Relaxed structures from a DFT study of Cl substituting for Ru at the coincidence interface of RuAl(110) with Si-terminated 3C-SiC(111)

They can include metastable forms and reference structures, such as a clean host or a free molecule. Learned potentials proposed many of the starting structures, and made any amorphous part.

A periodic cell (Al78C80ClRu77Si80), relaxed in r2SCAN with the first 66 atoms held:
316
Lattice="-8.9482 8.4365 0 -5.9655 -12.6547 0 -0.5415 -0.1772 22.9711" pbc="T T T"
Si -8.289 -10.577 20.204
Si -5.266 -9.76 20.234
Si -10.53 -8.459 20.198
Si -4.512 -6.818 20.2
Si -12.781 -6.377 20.186
Si -9.772 -5.571 20.23
Si -6.78 -4.674 20.187
Si -14.988 -4.277 20.176
Si -3.815 -3.89 20.176
Si -11.979 -3.455 20.225
Si -9.026 -2.583 20.207
Si -6.049 -1.75 20.206
Si -3.044 -0.958 20.249
Si -11.249 -0.465 20.199
Si -8.294 0.38 20.213
Si -5.274 1.254 20.211
Si -10.504 2.497 20.154
Si -7.533 3.328 20.23
Si -9.776 5.386 20.202
Si -7.515 -7.658 20.253
C -7.003 -9.369 20.807
C -9.242 -7.257 20.842
C -3.278 -5.556 20.793
C -11.516 -5.171 20.834
C -8.513 -4.281 20.769
C -5.529 -3.414 20.829
C -2.553 -2.675 20.818
C -10.742 -2.168 20.755
C -12.961 -0.067 20.777
C -10.011 0.809 20.804
C -7.011 1.589 20.839
C -9.258 3.713 20.79
C -6.299 4.602 20.774
C -8.579 6.693 20.828
C -6.235 -6.356 20.936
C -13.73 -3.068 20.883
C -7.768 -1.312 20.882
C -4.812 -0.457 20.858
C -1.851 0.372 20.894
C -4.04 2.533 20.858
Ru -6.372 -0.106 22.499
Ru -6.388 -4.475 22.636
Ru -15.377 -4.432 22.608
Ru -3.488 -0.151 22.619
Ru -9.481 -8.559 22.699
Ru -6.478 -8.618 22.744
Ru -3.326 -4.41 22.695
Ru -9.369 -4.341 22.678
Ru -9.439 -0.077 22.74
Al -11.008 1.851 22.734
Al -10.937 -6.439 22.801
Ru -12.351 -4.352 22.76
Al -4.968 -2.362 22.795
Al -2.024 -2.256 22.817
Al -10.909 -2.214 22.808
Al -7.884 -2.237 22.832
Al -7.847 1.945 22.787
Ru -6.439 4.141 22.818
Al -7.944 6.161 22.79
Al -7.885 -10.7 22.891
Al -7.975 -6.51 22.857
Al -4.991 -6.472 22.894
Al -13.923 -2.303 22.874
Ru -12.575 -0.149 22.872
Al -4.851 2.02 22.853
Ru -9.382 3.953 22.886
Al -7.366 -4.172 1.825
Al -4.393 -4.192 1.834
Ru -5.88 -2.073 1.834
Al -7.373 0.042 1.849
Al -4.424 0.032 1.844
Ru -5.88 2.141 1.848
Ru -8.901 2.201 1.813
Ru -8.888 6.337 1.832
Ru -5.907 -10.532 1.903
Al -10.324 -8.397 1.896
Al -7.418 -8.397 1.857
Ru -11.863 -6.286 1.889
Ru -8.902 -6.255 1.88
Ru -5.919 -6.291 1.921
Al -13.363 -4.188 1.896
Al -10.408 -4.155 1.903
Ru -8.865 -2.072 1.851
Ru -11.873 -2.043 1.877
Ru -2.935 -2.05 1.86
Al -10.329 0.035 1.895
Al -1.399 0.014 1.882
Ru -11.866 2.122 1.897
Ru -2.897 2.109 1.9
Al -4.479 -8.404 1.977
Al -10.456 4.272 1.951
Al -7.355 4.267 1.982
Ru -5.901 0.044 3.949
Al -7.377 -10.513 4.021
Ru -8.875 -8.398 3.972
Ru -5.929 -8.394 4.004
Al -10.382 -6.276 3.99
Al -7.404 -6.272 3.994
Al -4.408 -6.283 4.027
Ru -14.852 -4.182 3.99
Ru -11.884 -4.167 3.989
Ru -8.88 -4.159 3.952
Ru -5.891 -4.165 3.958
Ru -2.946 -4.168 3.998
Al -13.365 -2.054 4.016
Al -7.384 -2.055 3.974
Al -4.406 -2.057 3.998
Al -1.431 -2.066 4
Al -10.371 -2.049 3.963
Ru -2.915 0.036 3.978
Ru -11.858 0.061 3.995
Ru -8.871 0.066 3.96
Al -4.415 2.149 3.989
Al -10.365 2.165 3.997
Al -7.413 2.165 3.966
Ru -8.905 4.271 3.997
Ru -5.887 4.263 3.981
Al -7.414 6.368 3.984
Al -10.377 -4.155 6.041
Al -7.406 -4.154 6.033
Al -10.388 -8.382 6.051
Al -7.401 -8.391 6.077
Al -4.409 -8.366 6.072
Ru -11.894 -6.255 6.077
Ru -8.884 -6.265 6.068
Ru -5.922 -6.263 6.111
Al -4.406 -4.163 6.104
Al -13.38 -4.144 6.097
Ru -5.901 -2.06 6.094
Ru -2.912 -2.056 6.143
Ru -11.84 -2.028 6.084
Ru -8.903 -2.036 6.075
Al -4.412 0.043 6.058
Al -1.425 0.05 6.105
Al -10.364 0.085 6.072
Al -7.4 0.062 6.067
Ru -2.924 2.141 6.085
Ru -11.845 2.187 6.127
Ru -8.889 2.193 6.126
Ru -5.929 2.161 6.067
Al -10.392 4.29 6.113
Al -7.398 4.283 6.052
Ru -8.89 6.381 6.141
Ru -5.901 -10.484 6.152
Ru -8.904 -8.385 8.123
Al -10.382 -6.265 8.104
Ru -8.908 -4.144 8.117
Al -13.282 -2.026 8.124
Al -7.441 -2.028 8.133
Ru -5.878 0.038 8.143
Al -4.457 2.163 8.092
Ru -5.937 4.295 8.141
Al -7.417 -10.491 8.185
Ru -5.911 -8.296 8.216
Al -7.454 -6.258 8.229
Al -4.412 -6.19 8.185
Ru -5.961 -4.187 8.169
Ru -11.855 -4.136 8.159
Al -4.406 -2.086 8.222
Al -10.39 -1.996 8.222
Ru -2.938 0.024 8.226
Ru -11.888 0.132 8.215
Ru -8.904 0.11 8.186
Al -7.365 2.167 8.233
Ru -8.856 4.305 8.217
Ru -14.866 -4.164 8.273
Ru -2.905 -4.139 8.288
Al -1.42 -2.049 8.312
Al -10.353 2.218 8.3
Al -7.394 6.418 8.256
Al -10.409 -8.389 10.091
Al -7.569 -8.334 10.124
Al -4.591 -4.133 10.142
Al -4.32 -8.022 10.16
Al -13.197 -4.195 10.156
Al -7.538 -4.143 10.178
Al -10.332 -4.008 10.179
Ru -6.002 -2.065 10.246
Al -10.407 0.146 10.216
Al -7.301 0.083 10.169
Al -10.197 4.286 10.216
Al -7.339 4.299 10.197
Ru -11.799 -6.291 10.343
Ru -9.102 -6.205 10.31
Ru -8.882 -1.986 10.306
Al -4.448 -0.091 10.267
Al -1.557 0.031 10.265
Ru -5.732 2.125 10.343
Ru -2.964 2.143 10.281
Ru -11.888 -1.999 10.461
Ru -8.759 2.121 10.531
Ru -6.125 -6.309 10.85
Ru -11.966 2.446 10.75
Ru -8.831 6.667 10.835
Cl -5.287 -10.07 10.855
Ru -2.903 -2.311 10.865
Si -10.378 2.392 12.548
Si -8.329 -10.573 12.578
Si -7.577 -7.611 12.635
Si -4.524 -6.839 12.626
Si -12.715 -6.413 12.557
Si -9.745 -5.529 12.56
Si -3.85 -3.818 12.643
Si -11.972 -3.327 12.632
Si -9.023 -2.552 12.624
Si -6.069 -1.676 12.572
Si -11.287 -0.615 12.64
Si -5.36 1.31 12.626
Si -7.606 3.227 12.608
Si -10.571 -8.531 12.652
Si -6.79 -4.643 12.68
Si -15.019 -4.3 12.694
Si -3.13 -0.806 12.707
Si -8.327 0.452 12.653
Si -9.807 5.412 12.679
Si -5.34 -9.774 12.961
C -3.28 -5.538 13.149
C -6.29 -6.373 13.219
C -11.504 -5.086 13.21
C -2.587 -2.55 13.219
C -8.505 6.659 13.224
C -7.073 -9.315 13.303
C -9.304 -7.241 13.269
C -8.523 -4.26 13.285
C -5.55 -3.394 13.288
C -13.757 -3.045 13.335
C -7.785 -1.27 13.284
C -4.843 -0.406 13.293
C -13.011 -0.082 13.315
C -1.825 0.396 13.295
C -10.072 0.723 13.31
C -9.309 3.742 13.308
C -6.342 4.549 13.257
C -10.719 -2.196 13.417
C -7.063 1.629 13.387
C -4.062 2.486 13.351
Si -3.294 -5.552 15.11
Si -11.508 -5.113 15.131
Si -7.07 -9.32 15.207
Si -9.289 -7.227 15.167
Si -6.29 -6.382 15.161
Si -8.53 -4.263 15.167
Si -5.555 -3.41 15.166
Si -13.75 -3.032 15.218
Si -2.597 -2.566 15.164
Si -10.747 -2.175 15.239
Si -7.789 -1.294 15.172
Si -4.827 -0.435 15.178
Si -12.999 -0.061 15.211
Si -1.831 0.388 15.187
Si -10.034 0.761 15.182
Si -7.049 1.639 15.221
Si -4.062 2.487 15.21
Si -9.296 3.737 15.176
Si -6.314 4.571 15.152
Si -8.532 6.672 15.162
C -5.032 -5.124 15.738
C -6.543 -11.018 15.81
C -8.78 -8.902 15.833
C -5.796 -8.069 15.801
C -11.028 -6.806 15.768
C -8.023 -5.967 15.777
C -13.254 -4.725 15.783
C -10.262 -3.878 15.825
C -7.28 -3 15.794
C -4.311 -2.142 15.785
C -12.505 -1.759 15.823
C -1.325 -1.326 15.767
C -9.511 -0.904 15.836
C -6.543 -0.048 15.838
C -3.555 0.79 15.827
C -11.766 1.212 15.784
C -8.799 2.047 15.805
C -5.798 2.904 15.823
C -11.039 4.169 15.752
C -8.043 4.992 15.789
Si -6.543 -11.011 17.698
Si -8.777 -8.895 17.717
Si -5.789 -8.072 17.708
Si -11.025 -6.804 17.672
Si -8.024 -5.967 17.687
Si -5.04 -5.125 17.654
Si -13.253 -4.706 17.681
Si -10.264 -3.865 17.709
Si -7.283 -3.001 17.682
Si -4.309 -2.157 17.685
Si -12.499 -1.749 17.708
Si -1.328 -1.331 17.685
Si -9.515 -0.895 17.701
Si -6.541 -0.042 17.712
Si -3.557 0.794 17.71
Si -11.761 1.206 17.678
Si -8.781 2.048 17.687
Si -5.794 2.913 17.697
Si -11.031 4.162 17.662
Si -8.039 4.991 17.686
C -8.274 -10.601 18.324
C -5.282 -9.776 18.323
C -10.513 -8.48 18.302
C -7.509 -7.64 18.34
C -4.545 -6.804 18.302
C -12.769 -6.391 18.295
C -9.765 -5.561 18.32
C -6.768 -4.704 18.286
C -15.001 -4.276 18.294
C -3.812 -3.854 18.276
C -12.011 -3.453 18.317
C -9.004 -2.59 18.315
C -6.035 -1.739 18.321
C -3.061 -0.906 18.337
C -11.25 -0.479 18.293
C -8.273 0.363 18.325
C -5.282 1.224 18.328
C -10.519 2.47 18.274
C -7.529 3.3 18.316
C -9.776 5.414 18.29

A periodic cell (Al78C80ClRu77Si80), relaxed in r2SCAN with the first 66 atoms held:
316
Lattice="-8.9482 8.4365 0 -5.9655 -12.6547 0 -0.5415 -0.1772 22.9711" pbc="T T T"
Si -8.289 -10.577 20.204
Si -5.266 -9.76 20.234
Si -10.53 -8.459 20.198
Si -4.512 -6.818 20.2
Si -12.781 -6.377 20.186
Si -9.772 -5.571 20.23
Si -6.78 -4.674 20.187
Si -14.988 -4.277 20.176
Si -3.815 -3.89 20.176
Si -11.979 -3.455 20.225
Si -9.026 -2.583 20.207
Si -6.049 -1.75 20.206
Si -3.044 -0.958 20.249
Si -11.249 -0.465 20.199
Si -8.294 0.38 20.213
Si -5.274 1.254 20.211
Si -10.504 2.497 20.154
Si -7.533 3.328 20.23
Si -9.776 5.386 20.202
Si -7.515 -7.658 20.253
C -7.003 -9.369 20.807
C -9.242 -7.257 20.842
C -3.278 -5.556 20.793
C -11.516 -5.171 20.834
C -8.513 -4.281 20.769
C -5.529 -3.414 20.829
C -2.553 -2.675 20.818
C -10.742 -2.168 20.755
C -12.961 -0.067 20.777
C -10.011 0.809 20.804
C -7.011 1.589 20.839
C -9.258 3.713 20.79
C -6.299 4.602 20.774
C -8.579 6.693 20.828
C -6.235 -6.356 20.936
C -13.73 -3.068 20.883
C -7.768 -1.312 20.882
C -4.812 -0.457 20.858
C -1.851 0.372 20.894
C -4.04 2.533 20.858
Ru -6.372 -0.106 22.499
Ru -6.388 -4.475 22.636
Ru -15.377 -4.432 22.608
Ru -3.488 -0.151 22.619
Ru -9.481 -8.559 22.699
Ru -6.478 -8.618 22.744
Ru -3.326 -4.41 22.695
Ru -9.369 -4.341 22.678
Ru -9.439 -0.077 22.74
Al -11.008 1.851 22.734
Al -10.937 -6.439 22.801
Ru -12.351 -4.352 22.76
Al -4.968 -2.362 22.795
Al -2.024 -2.256 22.817
Al -10.909 -2.214 22.808
Al -7.884 -2.237 22.832
Al -7.847 1.945 22.787
Ru -6.439 4.141 22.818
Al -7.944 6.161 22.79
Al -7.885 -10.7 22.891
Al -7.975 -6.51 22.857
Al -4.991 -6.472 22.894
Al -13.923 -2.303 22.874
Ru -12.575 -0.149 22.872
Al -4.851 2.02 22.853
Ru -9.382 3.953 22.886
Al -7.366 -4.153 1.821
Al -4.384 -4.174 1.832
Ru -5.878 -2.051 1.825
Al -7.374 0.059 1.845
Al -4.421 0.052 1.838
Ru -8.896 2.219 1.813
Ru -8.88 6.358 1.827
Ru -5.899 -10.508 1.905
Al -10.317 -8.375 1.902
Al -7.411 -8.377 1.857
Ru -11.853 -6.268 1.89
Ru -5.913 -6.269 1.926
Ru -8.893 -6.237 1.885
Al -13.349 -4.17 1.892
Al -10.401 -4.137 1.902
Ru -8.868 -2.052 1.852
Ru -11.867 -2.023 1.882
Ru -2.929 -2.028 1.855
Al -1.39 0.034 1.876
Al -10.33 0.053 1.897
Ru -11.86 2.141 1.899
Ru -2.892 2.133 1.902
Ru -5.879 2.166 1.851
Al -4.467 -8.383 1.981
Al -10.448 4.293 1.95
Al -7.348 4.29 1.985
Ru -5.887 -4.125 3.943
Ru -5.9 0.092 3.935
Al -7.362 -10.473 4.025
Ru -8.857 -8.359 3.982
Ru -5.913 -8.356 4.009
Al -10.369 -6.24 3.995
Al -7.389 -6.234 4.006
Al -4.394 -6.243 4.029
Ru -14.826 -4.141 3.973
Ru -11.863 -4.13 3.99
Ru -8.873 -4.122 3.954
Ru -2.931 -4.131 3.993
Al -13.335 -2.015 4.018
Al -10.371 -2.01 3.985
Al -7.393 -2.011 3.953
Al -4.397 -2.014 3.974
Al -1.409 -2.025 3.981
Ru -11.849 0.101 4.01
Ru -8.873 0.111 3.959
Ru -2.903 0.083 3.96
Al -10.362 2.206 4.009
Al -7.407 2.207 3.983
Al -4.405 2.193 3.996
Ru -8.891 4.307 3.999
Ru -5.877 4.301 3.991
Al -7.39 6.404 3.977
Al -7.392 -4.097 6.029
Ru -5.915 -1.994 6.039
Al -7.4 0.133 6.049
Al -4.414 0.107 6.014
Ru -5.856 -10.426 6.128
Al -10.369 -8.321 6.061
Al -7.358 -8.325 6.089
Al -4.394 -8.304 6.101
Ru -11.869 -6.201 6.09
Ru -8.866 -6.204 6.085
Ru -5.887 -6.204 6.13
Al -13.342 -4.091 6.083
Al -10.356 -4.092 6.05
Al -4.401 -4.097 6.074
Ru -11.837 -1.969 6.139
Ru -8.888 -1.978 6.083
Ru -2.89 -1.994 6.093
Al -10.353 0.137 6.088
Al -1.375 0.106 6.058
Ru -5.909 2.232 6.09
Ru -2.905 2.21 6.086
Ru -8.89 2.251 6.142
Al -10.372 4.348 6.115
Al -7.392 4.332 6.08
Ru -8.85 6.435 6.115
Ru -11.846 2.233 6.153
Ru -8.863 -8.284 8.117
Ru -8.863 -4.076 8.133
Ru -5.926 -4.108 8.143
Al -7.404 -1.951 8.123
Al -4.44 -1.986 8.056
Ru -5.858 0.148 8.122
Ru -2.9 0.156 8.108
Al -7.346 -10.388 8.15
Ru -5.853 -8.248 8.235
Al -10.354 -6.179 8.153
Al -7.392 -6.197 8.234
Ru -14.809 -4.102 8.204
Ru -11.822 -4.066 8.165
Al -1.388 -1.954 8.21
Ru -11.841 0.216 8.247
Ru -8.87 0.187 8.188
Al -7.365 2.287 8.244
Al -4.443 2.313 8.162
Ru -5.914 4.404 8.167
Al -4.4 -6.166 8.297
Ru -2.931 -4.07 8.256
Al -13.275 -1.941 8.257
Al -10.339 -1.929 8.262
Al -10.355 2.306 8.336
Ru -8.877 4.398 8.256
Al -7.371 6.498 8.283
Al -10.343 -8.298 10.107
Al -7.422 -8.318 10.139
Al -4.637 -4.075 10.15
Al -4.457 0.424 10.106
Al -7.446 -4.063 10.179
Al -13.245 -3.992 10.185
Al -10.277 -3.958 10.186
Ru -5.93 -1.919 10.241
Al -10.353 0.177 10.238
Al -7.296 0.224 10.167
Al -1.343 0.247 10.16
Ru -2.82 2.261 10.235
Al -10.294 4.445 10.238
Al -7.358 4.432 10.218
Ru -5.833 -10.342 10.293
Al -4.366 -8.269 10.282
Ru -9.003 -6.156 10.325
Ru -8.762 -1.926 10.345
Ru -11.783 -6.169 10.368
Ru -11.79 -1.926 10.459
Ru -8.812 2.206 10.516
Ru -5.844 2.356 10.453
Cl -3.539 -1.546 10.838
Ru -8.778 6.619 10.822
Ru -6.082 -6.258 10.86
Ru -3.07 -5.771 10.869
Si -8.374 -10.609 12.563
Si -5.373 -9.811 12.574
Si -10.609 -8.611 12.649
Si -12.743 -6.442 12.565
Si -9.764 -5.57 12.553
Si -15.048 -4.289 12.626
Si -12.02 -3.34 12.605
Si -9.066 -2.588 12.637
Si -6.125 -1.75 12.602
Si -11.334 -0.632 12.629
Si -5.376 1.278 12.649
Si -10.377 2.383 12.573
Si -7.584 3.2 12.604
Si -7.616 -7.665 12.651
Si -4.541 -6.887 12.668
Si -6.815 -4.701 12.688
Si -3.814 -3.955 12.707
Si -8.343 0.387 12.667
Si -9.83 5.385 12.683
Si -3.15 -0.948 12.931
C -6.32 -6.425 13.218
C -3.283 -5.637 13.236
C -11.522 -5.108 13.178
C -8.536 6.652 13.193
C -7.097 -9.361 13.272
C -9.347 -7.285 13.257
C -8.546 -4.293 13.284
C -5.549 -3.459 13.28
C -13.792 -3.05 13.276
C -2.602 -2.655 13.344
C -7.817 -1.326 13.307
C -4.875 -0.475 13.306
C -13.055 -0.135 13.283
C -1.872 0.333 13.272
C -10.083 0.692 13.296
C -9.297 3.715 13.32
C -6.356 4.528 13.274
C -10.756 -2.218 13.404
C -7.086 1.576 13.39
C -4.088 2.431 13.38
Si -11.527 -5.133 15.115
Si -8.546 6.662 15.147
Si -7.076 -9.35 15.159
Si -9.31 -7.26 15.161
Si -6.302 -6.416 15.165
Si -3.295 -5.604 15.155
Si -8.547 -4.291 15.168
Si -5.555 -3.449 15.173
Si -13.779 -3.034 15.158
Si -2.589 -2.637 15.224
Si -10.776 -2.199 15.231
Si -7.81 -1.332 15.191
Si -4.851 -0.477 15.205
Si -13.034 -0.103 15.17
Si -1.848 0.354 15.188
Si -10.052 0.732 15.179
Si -7.067 1.606 15.229
Si -4.078 2.457 15.221
Si -9.295 3.706 15.187
Si -6.327 4.554 15.159
C -6.563 -11.043 15.789
C -8.79 -8.93 15.826
C -5.813 -8.101 15.793
C -11.041 -6.822 15.767
C -8.039 -5.995 15.771
C -5.041 -5.159 15.751
C -13.27 -4.731 15.757
C -10.278 -3.899 15.817
C -7.287 -3.034 15.795
C -4.321 -2.181 15.812
C -12.529 -1.785 15.808
C -1.332 -1.352 15.786
C -9.53 -0.933 15.835
C -6.562 -0.081 15.848
C -3.575 0.757 15.834
C -11.783 1.158 15.791
C -8.811 2.015 15.812
C -5.817 2.879 15.827
C -11.033 4.11 15.801
C -8.055 4.98 15.789
Si -6.552 -11.025 17.683
Si -8.783 -8.91 17.708
Si -5.799 -8.092 17.698
Si -11.033 -6.815 17.67
Si -8.033 -5.984 17.684
Si -5.047 -5.145 17.661
Si -13.262 -4.713 17.664
Si -10.275 -3.88 17.704
Si -7.288 -3.021 17.685
Si -4.317 -2.178 17.699
Si -12.513 -1.766 17.694
Si -1.33 -1.344 17.692
Si -9.527 -0.913 17.701
Si -6.55 -0.06 17.721
Si -3.565 0.776 17.715
Si -11.771 1.176 17.679
Si -8.789 2.029 17.692
Si -5.805 2.899 17.698
Si -11.03 4.132 17.684
Si -8.047 4.983 17.685
C -8.281 -10.615 18.323
C -5.292 -9.791 18.319
C -10.52 -8.492 18.301
C -7.516 -7.654 18.339
C -4.553 -6.823 18.304
C -12.776 -6.397 18.292
C -9.772 -5.572 18.32
C -6.775 -4.721 18.289
C -15.005 -4.285 18.294
C -3.816 -3.874 18.285
C -12.019 -3.464 18.313
C -9.01 -2.606 18.313
C -6.043 -1.755 18.328
C -3.066 -0.922 18.344
C -11.26 -0.502 18.297
C -8.282 0.346 18.328
C -5.291 1.21 18.331
C -10.526 2.443 18.286
C -7.539 3.288 18.317
C -9.78 5.4 18.299
